Relaxed surfaces of CuMnHfSe4 (Imma)

Miller indices refer to the conventional cell with roughly a = 7.6 Å, b = 7.7 Å, c = 10.7 Å. A slab's termination, or an adsorbate's site, needn't be the most stable one. Unless it was free, the lattice is the bulk crystal's, which may come from another functional.

A (011) slab with H added as an adsorbate (8 Cu, 1 H, 8 Hf, 8 Mn and 32 Se atoms, net moment 31 μB), relaxed in RPBE with the first 39 atoms held:
57
Lattice="7.7147 0 0 0.0552 13.3302 0 0 0 27.6419" pbc="T T F"
Mn 0.111 13.207 6.984
Se 5.583 7.728 7.649
Se 5.739 0.949 7.791
Se 3.677 4.613 7.766
Se 1.948 1.1 7.903
Se 0.054 4.488 7.895
Se 3.902 11.13 7.911
Se 7.703 11.005 8.026
Se 1.799 7.737 8.074
Cu 4.7 2.811 8.847
Cu 7.391 8.442 9.068
Hf 5.672 5.579 9.179
Hf 7.653 2.241 9.349
Hf 3.879 8.847 9.29
Mn 1.941 5.592 9.391
Hf 1.996 12.182 9.456
Mn 5.78 12.153 9.478
Se 7.641 -0.001 10.933
Se 1.8 3.438 10.928
Se 7.728 6.504 10.938
Se 3.838 6.622 10.899
Se 5.802 3.389 10.977
Se 5.673 10.022 11.032
Se 3.918 13.175 11.049
Se 2.039 10.009 11.051
Cu 3.753 2.195 11.729
Cu 7.687 8.828 11.748
Mn 0.028 4.438 12.55
Mn 3.822 11.073 12.591
Cu 3.878 6.683 13.394
Cu 0.098 13.316 13.412
Se 7.647 2.336 14.093
Se 1.811 5.502 14.091
Se 5.892 5.488 14.11
Se 3.869 2.182 14.209
Se 7.727 8.888 14.243
Se 3.837 9.006 14.204
Se 2.05 12.073 14.214
Se 5.763 12.122 14.165
Hf 1.843 3.333 15.669
Mn 5.774 3.352 15.662
Mn 1.907 9.924 15.743
Hf 3.907 13.287 15.817
Hf 7.678 6.671 15.86
Hf 5.887 9.946 15.957
Cu 4.159 6.993 16.114
Cu 6.822 12.734 16.336
Se 3.883 4.482 17.094
Se 2.048 7.779 17.063
Se 1.855 1.086 17.24
Se 7.655 4.376 17.219
Se 3.786 11.019 17.241
Se 5.714 1.263 17.36
Se 0.168 10.914 17.361
Se 5.972 7.793 17.487
Mn 3.678 2.339 18.267
H 3.038 2.818 19.65

A (011) slab (8 Cu, 8 Hf, 8 Mn and 32 Se atoms, net moment 32 μB), relaxed in RPBE with the first 39 atoms held:
56
Lattice="7.7147 0 0 0.0552 13.3302 0 0 0 27.6419" pbc="T T F"
Mn 0.111 13.207 6.984
Se 5.583 7.728 7.649
Se 5.739 0.949 7.791
Se 3.677 4.613 7.766
Se 1.948 1.1 7.903
Se 0.054 4.488 7.895
Se 3.902 11.13 7.911
Se 7.703 11.005 8.026
Se 1.799 7.737 8.074
Cu 4.7 2.811 8.847
Cu 7.391 8.442 9.068
Hf 5.672 5.579 9.179
Hf 7.653 2.241 9.349
Hf 3.879 8.847 9.29
Mn 1.941 5.592 9.391
Hf 1.996 12.182 9.456
Mn 5.78 12.153 9.478
Se 7.641 -0.001 10.933
Se 1.8 3.438 10.928
Se 7.728 6.504 10.938
Se 3.838 6.622 10.899
Se 5.802 3.389 10.977
Se 5.673 10.022 11.032
Se 3.918 13.175 11.049
Se 2.039 10.009 11.051
Cu 3.753 2.195 11.729
Cu 7.687 8.828 11.748
Mn 0.028 4.438 12.55
Mn 3.822 11.073 12.591
Cu 3.878 6.683 13.394
Cu 0.098 13.316 13.412
Se 7.647 2.336 14.093
Se 1.811 5.502 14.091
Se 5.892 5.488 14.11
Se 3.869 2.182 14.209
Se 7.727 8.888 14.243
Se 3.837 9.006 14.204
Se 2.05 12.073 14.214
Se 5.763 12.122 14.165
Hf 1.853 3.332 15.685
Mn 5.788 3.359 15.664
Mn 1.91 9.92 15.751
Hf 3.909 13.271 15.794
Hf 7.684 6.666 15.855
Hf 5.891 9.936 15.96
Cu 4.146 7.065 16.093
Cu 6.864 12.705 16.296
Se 3.863 4.507 17.112
Se 2.037 7.786 17.083
Se 1.844 1.079 17.238
Se 7.667 4.384 17.234
Se 3.793 11.025 17.246
Se 5.771 1.237 17.353
Se 0.166 10.898 17.376
Se 5.972 7.784 17.485
Mn 3.737 2.305 18.154

A (011) slab with H added as an adsorbate (8 Cu, 1 H, 8 Hf, 8 Mn and 32 Se atoms, net moment 31 μB), relaxed in r2SCAN with the first 29 atoms held:
57
Lattice="7.5955 0 0 0.03 13.1385 0 0 0 27.4329" pbc="T T F"
Mn 0.049 13.026 6.91
Se 5.539 7.608 7.667
Se 5.635 0.995 7.784
Se 3.612 4.488 7.756
Se 1.914 1.084 7.867
Se 0.024 4.405 7.857
Se 3.813 10.958 7.862
Se 1.731 7.628 8.023
Se 7.58 10.835 7.959
Cu 4.436 2.679 8.956
Hf 5.555 5.459 9.141
Cu 7.3 8.468 9.061
Hf 3.792 8.706 9.217
Hf 7.527 2.204 9.31
Mn 1.878 5.496 9.34
Hf 1.947 12.004 9.402
Mn 5.679 11.981 9.41
Se 3.75 6.522 10.832
Se 5.713 3.34 10.929
Se 1.786 3.37 10.861
Se 7.576 6.44 10.864
Se 5.603 9.829 10.931
Se 7.571 13.133 10.876
Se 1.99 9.853 10.971
Se 3.834 13.011 10.964
Cu 3.706 2.168 11.631
Cu 7.581 8.701 11.681
Mn 7.602 4.388 12.455
Mn 3.774 10.91 12.478
Cu 3.772 6.594 13.247
Cu 0.076 13.132 13.305
Se 7.533 2.291 13.966
Se 1.785 5.425 13.967
Se 5.753 5.466 14.006
Se 5.655 11.966 13.999
Se 3.8 2.167 14.057
Se 0.024 8.77 14.099
Se 3.797 8.862 14.056
Se 1.997 11.932 14.076
Mn 5.671 3.31 15.522
Hf 1.828 3.27 15.566
Mn 1.901 9.798 15.581
Hf 7.569 6.585 15.714
Hf 3.849 13.115 15.65
Hf 5.81 9.832 15.788
Cu 4.134 6.856 15.851
Cu 6.926 12.593 15.967
Se 3.769 4.476 16.949
Se 2.071 7.648 16.872
Se 1.924 1.125 17.12
Se 5.727 1.156 17.12
Se 7.523 4.326 17.06
Se 3.75 10.886 17.07
Se 0.178 10.804 17.165
Se 5.858 7.703 17.287
Mn 3.834 2.349 18.142
H 4.519 2.931 19.466

A (011) slab with N added as an adsorbate (8 Cu, 8 Hf, 8 Mn, 1 N and 32 Se atoms, net moment 29 μB), relaxed in r2SCAN with the first 29 atoms held:
57
Lattice="7.5955 0 0 0.03 13.1385 0 0 0 27.4329" pbc="T T F"
Mn 0.049 13.026 6.91
Se 5.539 7.608 7.667
Se 5.635 0.995 7.784
Se 3.612 4.488 7.756
Se 1.914 1.084 7.867
Se 0.024 4.405 7.857
Se 3.813 10.958 7.862
Se 1.731 7.628 8.023
Se 7.58 10.835 7.959
Cu 4.436 2.679 8.956
Hf 5.555 5.459 9.141
Cu 7.3 8.468 9.061
Hf 3.792 8.706 9.217
Hf 7.527 2.204 9.31
Mn 1.878 5.496 9.34
Hf 1.947 12.004 9.402
Mn 5.679 11.981 9.41
Se 3.75 6.522 10.832
Se 5.713 3.34 10.929
Se 1.786 3.37 10.861
Se 7.576 6.44 10.864
Se 5.603 9.829 10.931
Se 7.571 13.133 10.876
Se 1.99 9.853 10.971
Se 3.834 13.011 10.964
Cu 3.706 2.168 11.631
Cu 7.581 8.701 11.681
Mn 7.602 4.388 12.455
Mn 3.774 10.91 12.478
Cu 3.778 6.587 13.239
Cu 0.041 0.003 13.295
Se 3.798 2.162 14.046
Se 7.529 2.283 13.99
Se 1.793 5.43 13.974
Se 5.746 5.463 14.035
Se 3.794 8.86 14.046
Se 5.678 11.955 14.013
Se 0.022 8.757 14.103
Se 1.978 11.922 14.071
Mn 5.672 3.31 15.517
Hf 1.846 3.289 15.555
Mn 1.895 9.788 15.589
Hf 3.83 13.08 15.604
Hf 7.589 6.581 15.731
Cu 4.156 6.932 15.788
Hf 5.814 9.81 15.801
Cu 6.803 12.564 16.065
Se 2.088 7.632 16.881
Se 3.794 4.343 17.045
Se 1.871 1.072 17.083
Se 5.669 1.213 17.141
Se 7.535 4.313 17.059
Se 3.743 10.878 17.063
Se 0.162 10.788 17.191
Se 5.85 7.675 17.296
Mn 3.712 2.193 18.098
N 3.656 2.242 19.608

A (011) slab (8 Cu, 8 Hf, 8 Mn and 32 Se atoms, net moment 32 μB), relaxed in r2SCAN with the first 29 atoms held:
56
Lattice="7.5955 0 0 0.03 13.1385 0 0 0 27.4329" pbc="T T F"
Mn 0.049 13.026 6.91
Se 5.539 7.608 7.667
Se 5.635 0.995 7.784
Se 3.612 4.488 7.756
Se 1.914 1.084 7.867
Se 0.024 4.405 7.857
Se 3.813 10.958 7.862
Se 1.731 7.628 8.023
Se 7.58 10.835 7.959
Cu 4.436 2.679 8.956
Hf 5.555 5.459 9.141
Cu 7.3 8.468 9.061
Hf 3.792 8.706 9.217
Hf 7.527 2.204 9.31
Mn 1.878 5.496 9.34
Hf 1.947 12.004 9.402
Mn 5.679 11.981 9.41
Se 3.75 6.522 10.832
Se 5.713 3.34 10.929
Se 1.786 3.37 10.861
Se 7.576 6.44 10.864
Se 5.603 9.829 10.931
Se 7.571 13.133 10.876
Se 1.99 9.853 10.971
Se 3.834 13.011 10.964
Cu 3.706 2.168 11.631
Cu 7.581 8.701 11.681
Mn 7.602 4.388 12.455
Mn 3.774 10.91 12.478
Cu 3.786 6.6 13.25
Cu 0.072 13.133 13.303
Se 7.538 2.288 13.97
Se 1.786 5.442 13.963
Se 5.763 5.474 14.01
Se 5.665 11.959 14.008
Se 3.804 2.166 14.058
Se 0.027 8.774 14.102
Se 3.798 8.862 14.062
Se 1.992 11.929 14.071
Hf 1.833 3.292 15.535
Mn 5.691 3.318 15.527
Mn 1.901 9.801 15.588
Hf 3.847 13.09 15.622
Hf 7.581 6.59 15.716
Hf 5.818 9.835 15.793
Cu 4.103 6.824 15.86
Cu 6.934 12.615 15.987
Se 2.066 7.662 16.893
Se 3.787 4.458 16.986
Se 1.832 1.069 17.065
Se 7.557 4.337 17.071
Se 3.753 10.891 17.076
Se 5.706 1.164 17.151
Se 0.169 10.804 17.179
Se 5.842 7.693 17.274
Mn 3.725 2.264 18.027

A (011) slab with N added as an adsorbate (8 Cu, 8 Hf, 8 Mn, 1 N and 32 Se atoms, net moment 29 μB), relaxed in RPBE with the first 39 atoms held:
57
Lattice="7.7147 0 0 0.0552 13.3302 0 0 0 27.6419" pbc="T T F"
Mn 0.111 13.207 6.984
Se 5.583 7.728 7.649
Se 5.739 0.949 7.791
Se 3.677 4.613 7.766
Se 1.948 1.1 7.903
Se 0.054 4.488 7.895
Se 3.902 11.13 7.911
Se 7.703 11.005 8.026
Se 1.799 7.737 8.074
Cu 4.7 2.811 8.847
Cu 7.391 8.442 9.068
Hf 5.672 5.579 9.179
Hf 7.653 2.241 9.349
Hf 3.879 8.847 9.29
Mn 1.941 5.592 9.391
Hf 1.996 12.182 9.456
Mn 5.78 12.153 9.478
Se 7.641 -0.001 10.933
Se 1.8 3.438 10.928
Se 7.728 6.504 10.938
Se 3.838 6.622 10.899
Se 5.802 3.389 10.977
Se 5.673 10.022 11.032
Se 3.918 13.175 11.049
Se 2.039 10.009 11.051
Cu 3.753 2.195 11.729
Cu 7.687 8.828 11.748
Mn 0.028 4.438 12.55
Mn 3.822 11.073 12.591
Cu 3.878 6.683 13.394
Cu 0.098 13.316 13.412
Se 7.647 2.336 14.093
Se 1.811 5.502 14.091
Se 5.892 5.488 14.11
Se 3.869 2.182 14.209
Se 7.727 8.888 14.243
Se 3.837 9.006 14.204
Se 2.05 12.073 14.214
Se 5.763 12.122 14.165
Mn 5.763 3.359 15.646
Hf 1.876 3.339 15.699
Mn 1.905 9.914 15.766
Hf 3.9 13.261 15.785
Hf 7.692 6.666 15.857
Hf 5.899 9.926 15.974
Cu 4.149 7.285 16.057
Cu 6.779 12.685 16.352
Se 2.021 7.773 17.115
Se 1.872 1.084 17.237
Se 3.859 4.382 17.195
Se 7.632 4.36 17.202
Se 3.794 11.021 17.247
Se 5.732 1.285 17.33
Se 0.164 10.909 17.389
Se 5.979 7.772 17.503
Mn 3.717 2.219 18.249
N 3.634 2.273 19.77

A (011) slab with S added as an adsorbate (8 Cu, 8 Hf, 8 Mn, 1 S and 32 Se atoms, net moment 30 μB), relaxed in r2SCAN with the first 29 atoms held:
57
Lattice="7.5955 0 0 0.03 13.1385 0 0 0 27.4329" pbc="T T F"
Mn 0.049 13.026 6.91
Se 5.539 7.608 7.667
Se 5.635 0.995 7.784
Se 3.612 4.488 7.756
Se 1.914 1.084 7.867
Se 0.024 4.405 7.857
Se 3.813 10.958 7.862
Se 1.731 7.628 8.023
Se 7.58 10.835 7.959
Cu 4.436 2.679 8.956
Hf 5.555 5.459 9.141
Cu 7.3 8.468 9.061
Hf 3.792 8.706 9.217
Hf 7.527 2.204 9.31
Mn 1.878 5.496 9.34
Hf 1.947 12.004 9.402
Mn 5.679 11.981 9.41
Se 3.75 6.522 10.832
Se 5.713 3.34 10.929
Se 1.786 3.37 10.861
Se 7.576 6.44 10.864
Se 5.603 9.829 10.931
Se 7.571 13.133 10.876
Se 1.99 9.853 10.971
Se 3.834 13.011 10.964
Cu 3.706 2.168 11.631
Cu 7.581 8.701 11.681
Mn 7.602 4.388 12.455
Mn 3.774 10.91 12.478
Cu 3.778 6.6 13.244
Cu 0.062 13.117 13.298
Se 3.798 2.159 14.048
Se 7.517 2.271 13.975
Se 1.791 5.436 13.97
Se 5.743 5.466 14.031
Se 3.787 8.869 14.047
Se 5.651 11.959 14.008
Se 7.611 8.765 14.102
Se 1.989 11.934 14.071
Hf 1.816 3.283 15.528
Mn 5.667 3.3 15.514
Mn 1.89 9.801 15.584
Hf 3.835 13.113 15.647
Hf 7.577 6.588 15.727
Cu 4.126 6.844 15.837
Hf 5.801 9.832 15.791
Cu 6.821 12.635 16.039
Se 2.076 7.642 16.879
Se 3.796 4.372 16.965
Se 1.857 1.088 17.084
Se 7.535 4.317 17.054
Se 3.734 10.882 17.067
Se 5.626 1.218 17.162
Se 0.152 10.831 17.162
Se 5.842 7.691 17.283
Mn 3.647 2.277 18.204
S 3.329 2.858 20.134

A (011) slab with Cl added as an adsorbate (1 Cl, 8 Cu, 8 Hf, 8 Mn and 32 Se atoms, net moment 31 μB), relaxed in r2SCAN with the first 29 atoms held:
57
Lattice="7.5955 0 0 0.03 13.1385 0 0 0 27.4329" pbc="T T F"
Mn 0.049 13.026 6.91
Se 5.539 7.608 7.667
Se 5.635 0.995 7.784
Se 3.612 4.488 7.756
Se 1.914 1.084 7.867
Se 0.024 4.405 7.857
Se 3.813 10.958 7.862
Se 1.731 7.628 8.023
Se 7.58 10.835 7.959
Cu 4.436 2.679 8.956
Hf 5.555 5.459 9.141
Cu 7.3 8.468 9.061
Hf 3.792 8.706 9.217
Hf 7.527 2.204 9.31
Mn 1.878 5.496 9.34
Hf 1.947 12.004 9.402
Mn 5.679 11.981 9.41
Se 3.75 6.522 10.832
Se 5.713 3.34 10.929
Se 1.786 3.37 10.861
Se 7.576 6.44 10.864
Se 5.603 9.829 10.931
Se 7.571 13.133 10.876
Se 1.99 9.853 10.971
Se 3.834 13.011 10.964
Cu 3.706 2.168 11.631
Cu 7.581 8.701 11.681
Mn 7.602 4.388 12.455
Mn 3.774 10.91 12.478
Cu 0.029 0.009 13.311
Cu 3.864 6.604 13.269
Se 5.829 5.409 13.942
Se 7.582 2.311 13.972
Se 1.863 5.47 14.038
Se 3.762 8.892 13.997
Se 1.994 11.934 14.031
Se 5.639 11.969 14.007
Se 3.825 2.195 14.06
Se 0.042 8.776 14.09
Mn 5.694 3.291 15.509
Hf 1.899 3.295 15.632
Mn 1.867 9.82 15.577
Hf 0.017 6.592 15.712
Hf 5.733 9.834 15.724
Hf 3.837 13.122 15.658
Cu 3.401 6.432 16.056
Cu 7.023 12.707 16.064
Se 5.478 7.52 16.901
Se 1.731 1 16.96
Se 5.628 1.199 17.11
Se 3.855 4.273 17.082
Se 7.53 4.326 17.055
Se 1.797 7.815 17.115
Se 0.09 10.751 17.141
Se 3.72 10.896 17.066
Mn 3.555 2.067 18.403
Cl 3.495 2.079 20.575

A (011) slab (8 Cu, 8 Hf, 8 Mn and 32 Se atoms, net moment 32 μB), relaxed in r2SCAN with the first 29 atoms held:
56
Lattice="7.5955 0 0 0.03 13.1385 0 0 0 27.4329" pbc="T T F"
Mn 0.049 13.026 6.91
Se 5.539 7.608 7.667
Se 5.635 0.995 7.784
Se 3.612 4.488 7.756
Se 1.914 1.084 7.867
Se 0.024 4.405 7.857
Se 3.813 10.958 7.862
Se 1.731 7.628 8.023
Se 7.58 10.835 7.959
Cu 4.436 2.679 8.956
Hf 5.555 5.459 9.141
Cu 7.3 8.468 9.061
Hf 3.792 8.706 9.217
Hf 7.527 2.204 9.31
Mn 1.878 5.496 9.34
Hf 1.947 12.004 9.402
Mn 5.679 11.981 9.41
Se 3.75 6.522 10.832
Se 5.713 3.34 10.929
Se 1.786 3.37 10.861
Se 7.576 6.44 10.864
Se 5.603 9.829 10.931
Se 7.571 13.133 10.876
Se 1.99 9.853 10.971
Se 3.834 13.011 10.964
Cu 3.706 2.168 11.631
Cu 7.581 8.701 11.681
Mn 7.602 4.388 12.455
Mn 3.774 10.91 12.478
Cu 0.042 0.022 13.301
Cu 3.9 6.617 13.259
Se 7.586 2.306 13.991
Se 5.853 5.437 13.956
Se 1.887 5.497 14.047
Se 3.773 8.889 14.015
Se 5.654 11.973 13.99
Se 3.817 2.195 14.069
Se 0.056 8.786 14.097
Se 1.979 11.942 14.061
Mn 5.72 3.334 15.53
Hf 1.868 3.316 15.585
Mn 1.872 9.822 15.613
Hf 3.828 13.095 15.602
Hf 0.051 6.617 15.726
Hf 5.755 9.826 15.729
Cu 3.459 6.582 15.937
Cu 6.876 12.586 16.017
Se 5.518 7.539 16.942
Se 1.784 1.036 17.037
Se 5.696 1.175 17.14
Se 3.834 4.373 17.09
Se 7.577 4.365 17.088
Se 3.736 10.905 17.07
Se 1.819 7.814 17.155
Se 0.08 10.755 17.189
Mn 3.677 2.152 18.067

A (011) slab with OH added as an adsorbate (8 Cu, 1 H, 8 Hf, 8 Mn, 1 O and 32 Se atoms, net moment 31 μB), relaxed in RPBE with the first 39 atoms held:
58
Lattice="7.7147 0 0 0.0552 13.3302 0 0 0 27.6419" pbc="T T F"
Mn 0.111 13.207 6.984
Se 5.583 7.728 7.649
Se 5.739 0.949 7.791
Se 3.677 4.613 7.766
Se 1.948 1.1 7.903
Se 0.054 4.488 7.895
Se 3.902 11.13 7.911
Se 7.703 11.005 8.026
Se 1.799 7.737 8.074
Cu 4.7 2.811 8.847
Cu 7.391 8.442 9.068
Hf 5.672 5.579 9.179
Hf 7.653 2.241 9.349
Hf 3.879 8.847 9.29
Mn 1.941 5.592 9.391
Hf 1.996 12.182 9.456
Mn 5.78 12.153 9.478
Se 7.641 -0.001 10.933
Se 1.8 3.438 10.928
Se 7.728 6.504 10.938
Se 3.838 6.622 10.899
Se 5.802 3.389 10.977
Se 5.673 10.022 11.032
Se 3.918 13.175 11.049
Se 2.039 10.009 11.051
Cu 3.753 2.195 11.729
Cu 7.687 8.828 11.748
Mn 0.028 4.438 12.55
Mn 3.822 11.073 12.591
Cu 3.878 6.683 13.394
Cu 0.098 13.316 13.412
Se 7.647 2.336 14.093
Se 1.811 5.502 14.091
Se 5.892 5.488 14.11
Se 3.869 2.182 14.209
Se 7.727 8.888 14.243
Se 3.837 9.006 14.204
Se 2.05 12.073 14.214
Se 5.763 12.122 14.165
Mn 5.778 3.346 15.628
Hf 1.872 3.314 15.731
Mn 1.898 9.934 15.75
Hf 3.925 13.298 15.827
Hf 0.033 6.665 15.857
Hf 5.853 9.959 15.928
Cu 6.887 12.765 16.369
Cu 3.665 6.644 16.903
Se 1.782 1.041 17.173
Se 3.906 4.286 17.202
Se 7.65 4.373 17.219
Se 3.771 11.029 17.242
Se 5.678 1.281 17.31
Se 5.782 7.698 17.293
Se 1.78 7.939 17.336
Se 0.125 10.878 17.37
Mn 3.561 2.147 18.571
O 3.506 1.915 20.388
H 2.681 1.851 20.893

A (011) slab (8 Cu, 8 Hf, 8 Mn and 32 Se atoms, net moment 32 μB), relaxed in RPBE with the first 39 atoms held:
56
Lattice="7.7147 0 0 0.0552 13.3302 0 0 0 27.6419" pbc="T T F"
Mn 0.111 13.207 6.984
Se 5.583 7.728 7.649
Se 5.739 0.949 7.791
Se 3.677 4.613 7.766
Se 1.948 1.1 7.903
Se 0.054 4.488 7.895
Se 3.902 11.13 7.911
Se 7.703 11.005 8.026
Se 1.799 7.737 8.074
Cu 4.7 2.811 8.847
Cu 7.391 8.442 9.068
Hf 5.672 5.579 9.179
Hf 7.653 2.241 9.349
Hf 3.879 8.847 9.29
Mn 1.941 5.592 9.391
Hf 1.996 12.182 9.456
Mn 5.78 12.153 9.478
Se 7.641 -0.001 10.933
Se 1.8 3.438 10.928
Se 7.728 6.504 10.938
Se 3.838 6.622 10.899
Se 5.802 3.389 10.977
Se 5.673 10.022 11.032
Se 3.918 13.175 11.049
Se 2.039 10.009 11.051
Cu 3.753 2.195 11.729
Cu 7.687 8.828 11.748
Mn 0.028 4.438 12.55
Mn 3.822 11.073 12.591
Cu 3.878 6.683 13.394
Cu 0.098 13.316 13.412
Se 7.647 2.336 14.093
Se 1.811 5.502 14.091
Se 5.892 5.488 14.11
Se 3.869 2.182 14.209
Se 7.727 8.888 14.243
Se 3.837 9.006 14.204
Se 2.05 12.073 14.214
Se 5.763 12.122 14.165
Hf 1.842 3.319 15.675
Mn 5.797 3.377 15.67
Hf 7.723 6.655 15.845
Mn 1.903 9.933 15.754
Hf 3.907 13.274 15.783
Hf 5.856 9.937 15.936
Cu 6.851 12.714 16.303
Cu 3.797 6.798 16.97
Se 1.801 1.045 17.204
Se 3.863 4.406 17.198
Se 7.691 4.391 17.247
Se 3.778 11.03 17.244
Se 1.804 7.927 17.303
Se 5.748 1.233 17.362
Se 5.903 7.754 17.411
Se 0.132 10.893 17.373
Mn 3.679 2.201 18.213
